Relaxed structures: Mg2LaZnP3

In Mg2LaZnP3, every Zn atom was replaced by Cu, Cd or Hg. Each began in the structure of Mg2LaZnP3, and the atoms and the lattice relaxed within its symmetry.

Mg2LaZnP3 (P63/mmc), relaxed in r2SCAN (our DFT code):
{"group": "P6_3/mmc", "cell": {"a": 4.13, "c": 21.548}, "sites": [["La", "2a", 0, 0, 0], ["Mg", "4f", "1/3", "2/3", 0.6328], ["P", "2d", "1/3", "2/3", 0.75], ["P", "4f", "1/3", "2/3", 0.0834], ["Zn", "2c", "1/3", "2/3", 0.25]]}

Mg2LaZnP3 (P63/mmc), relaxed in BEEF-vdW (VASP):
{"group": "P6_3/mmc", "cell": {"a": 4.156, "c": 21.567}, "sites": [["La", "2a", 0, 0, 0], ["Mg", "4f", "1/3", "2/3", 0.6321], ["P", "2d", "1/3", "2/3", 0.75], ["P", "4f", "1/3", "2/3", 0.0829], ["Zn", "2c", "1/3", "2/3", 0.25]]}

Mg2LaZnP3 (P63/mmc), relaxed in CAM-B3LYP (VASP):
{"group": "P6_3/mmc", "cell": {"a": 4.131, "c": 21.579}, "sites": [["La", "2a", 0, 0, 0], ["Mg", "4f", "1/3", "2/3", 0.6328], ["P", "2d", "1/3", "2/3", 0.75], ["P", "4f", "1/3", "2/3", 0.0838], ["Zn", "2c", "1/3", "2/3", 0.25]]}

Mg2LaCuP3 (P63/mmc), relaxed in PBEsol (our DFT code):
{"group": "P6_3/mmc", "cell": {"a": 4.019, "c": 21.691}, "sites": [["Cu", "2c", "1/3", "2/3", 0.25], ["La", "2a", 0, 0, 0], ["Mg", "4f", "1/3", "2/3", 0.6339], ["P", "2d", "1/3", "2/3", 0.75], ["P", "4f", "1/3", "2/3", 0.082]]}

Mg2LaCuP3 (P63/mmc), relaxed in r2SCAN+SOC (our DFT code):
{"group": "P6_3/mmc", "cell": {"a": 4.053, "c": 21.852}, "sites": [["Cu", "2c", "1/3", "2/3", 0.25], ["La", "2a", 0, 0, 0], ["Mg", "4f", "1/3", "2/3", 0.6341], ["P", "2d", "1/3", "2/3", 0.75], ["P", "4f", "1/3", "2/3", 0.0833]]}

Mg2LaCuP3 (P63/mmc), relaxed in HSE06 (our DFT code):
{"group": "P6_3/mmc", "cell": {"a": 4.065, "c": 21.748}, "sites": [["Cu", "2c", "1/3", "2/3", 0.25], ["La", "2a", 0, 0, 0], ["Mg", "4f", "1/3", "2/3", 0.6334], ["P", "2d", "1/3", "2/3", 0.75], ["P", "4f", "1/3", "2/3", 0.0828]]}

Mg2LaCdP3 (P63/mmc), relaxed in PBEsol (our DFT code):
{"group": "P6_3/mmc", "cell": {"a": 4.25, "c": 20.946}, "sites": [["Cd", "2c", "1/3", "2/3", 0.25], ["La", "2a", 0, 0, 0], ["Mg", "4f", "1/3", "2/3", 0.6299], ["P", "2d", "1/3", "2/3", 0.75], ["P", "4f", "1/3", "2/3", 0.0806]]}

Mg2LaCdP3 (P63/mmc), relaxed in r2SCAN+SOC (our DFT code):
{"group": "P6_3/mmc", "cell": {"a": 4.277, "c": 21.204}, "sites": [["Cd", "2c", "1/3", "2/3", 0.25], ["La", "2a", 0, 0, 0], ["Mg", "4f", "1/3", "2/3", 0.6311], ["P", "2d", "1/3", "2/3", 0.75], ["P", "4f", "1/3", "2/3", 0.0822]]}

Mg2LaCdP3 (P63/mmc), relaxed in HSE06 (our DFT code):
{"group": "P6_3/mmc", "cell": {"a": 4.276, "c": 21.141}, "sites": [["Cd", "2c", "1/3", "2/3", 0.25], ["La", "2a", 0, 0, 0], ["Mg", "4f", "1/3", "2/3", 0.6307], ["P", "2d", "1/3", "2/3", 0.75], ["P", "4f", "1/3", "2/3", 0.0817]]}

Mg2LaHgP3 (P63/mmc), relaxed in BEEF-vdW (VASP):
{"group": "P6_3/mmc", "cell": {"a": 4.311, "c": 21.342}, "sites": [["Hg", "2c", "1/3", "2/3", 0.25], ["La", "2a", 0, 0, 0], ["Mg", "4f", "1/3", "2/3", 0.6295], ["P", "2d", "1/3", "2/3", 0.75], ["P", "4f", "1/3", "2/3", 0.0807]]}

Mg2LaHgP3 (P63/mmc), relaxed in r2SCAN+SOC (our DFT code):
{"group": "P6_3/mmc", "cell": {"a": 4.259, "c": 21.398}, "sites": [["Hg", "2c", "1/3", "2/3", 0.25], ["La", "2a", 0, 0, 0], ["Mg", "4f", "1/3", "2/3", 0.6305], ["P", "2d", "1/3", "2/3", 0.75], ["P", "4f", "1/3", "2/3", 0.0816]]}

Mg2LaHgP3 (P63/mmc), relaxed in HSE06 (our DFT code):
{"group": "P6_3/mmc", "cell": {"a": 4.264, "c": 21.307}, "sites": [["Hg", "2c", "1/3", "2/3", 0.25], ["La", "2a", 0, 0, 0], ["Mg", "4f", "1/3", "2/3", 0.6302], ["P", "2d", "1/3", "2/3", 0.75], ["P", "4f", "1/3", "2/3", 0.0812]]}

Mg2LaHgP3 (P63/mmc), relaxed in CAM-B3LYP (our DFT code):
{"group": "P6_3/mmc", "cell": {"a": 4.268, "c": 21.459}, "sites": [["Hg", "2c", "1/3", "2/3", 0.25], ["La", "2a", 0, 0, 0], ["Mg", "4f", "1/3", "2/3", 0.6309], ["P", "2d", "1/3", "2/3", 0.75], ["P", "4f", "1/3", "2/3", 0.0821]]}

Mg2LaCdP3 (P63/mmc), held on the lattice of Mg2LaZnP3, relaxed in r2SCAN (our DFT code):
{"group": "P6_3/mmc", "cell": {"a": 4.13, "c": 21.548}, "sites": [["Cd", "2c", "1/3", "2/3", 0.25], ["La", "2a", 0, 0, 0], ["Mg", "4f", "1/3", "2/3", 0.6326], ["P", "2d", "1/3", "2/3", 0.75], ["P", "4f", "1/3", "2/3", 0.0832]]}

Mg2LaCdP3 (P63/mmc), held on the lattice of Mg2LaZnP3, relaxed in PBEsol (our DFT code):
{"group": "P6_3/mmc", "cell": {"a": 4.105, "c": 21.329}, "sites": [["Cd", "2c", "1/3", "2/3", 0.25], ["La", "2a", 0, 0, 0], ["Mg", "4f", "1/3", "2/3", 0.6315], ["P", "2d", "1/3", "2/3", 0.75], ["P", "4f", "1/3", "2/3", 0.0819]]}

Mg2LaCdP3 (P63/mmc), held on the lattice of Mg2LaZnP3, relaxed in r2SCAN+SOC (our DFT code):
{"group": "P6_3/mmc", "cell": {"a": 4.13, "c": 21.548}, "sites": [["Cd", "2c", "1/3", "2/3", 0.25], ["La", "2a", 0, 0, 0], ["Mg", "4f", "1/3", "2/3", 0.6326], ["P", "2d", "1/3", "2/3", 0.75], ["P", "4f", "1/3", "2/3", 0.0832]]}

Mg2LaCdP3 (P63/mmc), held on the lattice of Mg2LaZnP3, relaxed in HSE06 (our DFT code):
{"group": "P6_3/mmc", "cell": {"a": 4.138, "c": 21.455}, "sites": [["Cd", "2c", "1/3", "2/3", 0.25], ["La", "2a", 0, 0, 0], ["Mg", "4f", "1/3", "2/3", 0.6322], ["P", "2d", "1/3", "2/3", 0.75], ["P", "4f", "1/3", "2/3", 0.0826]]}
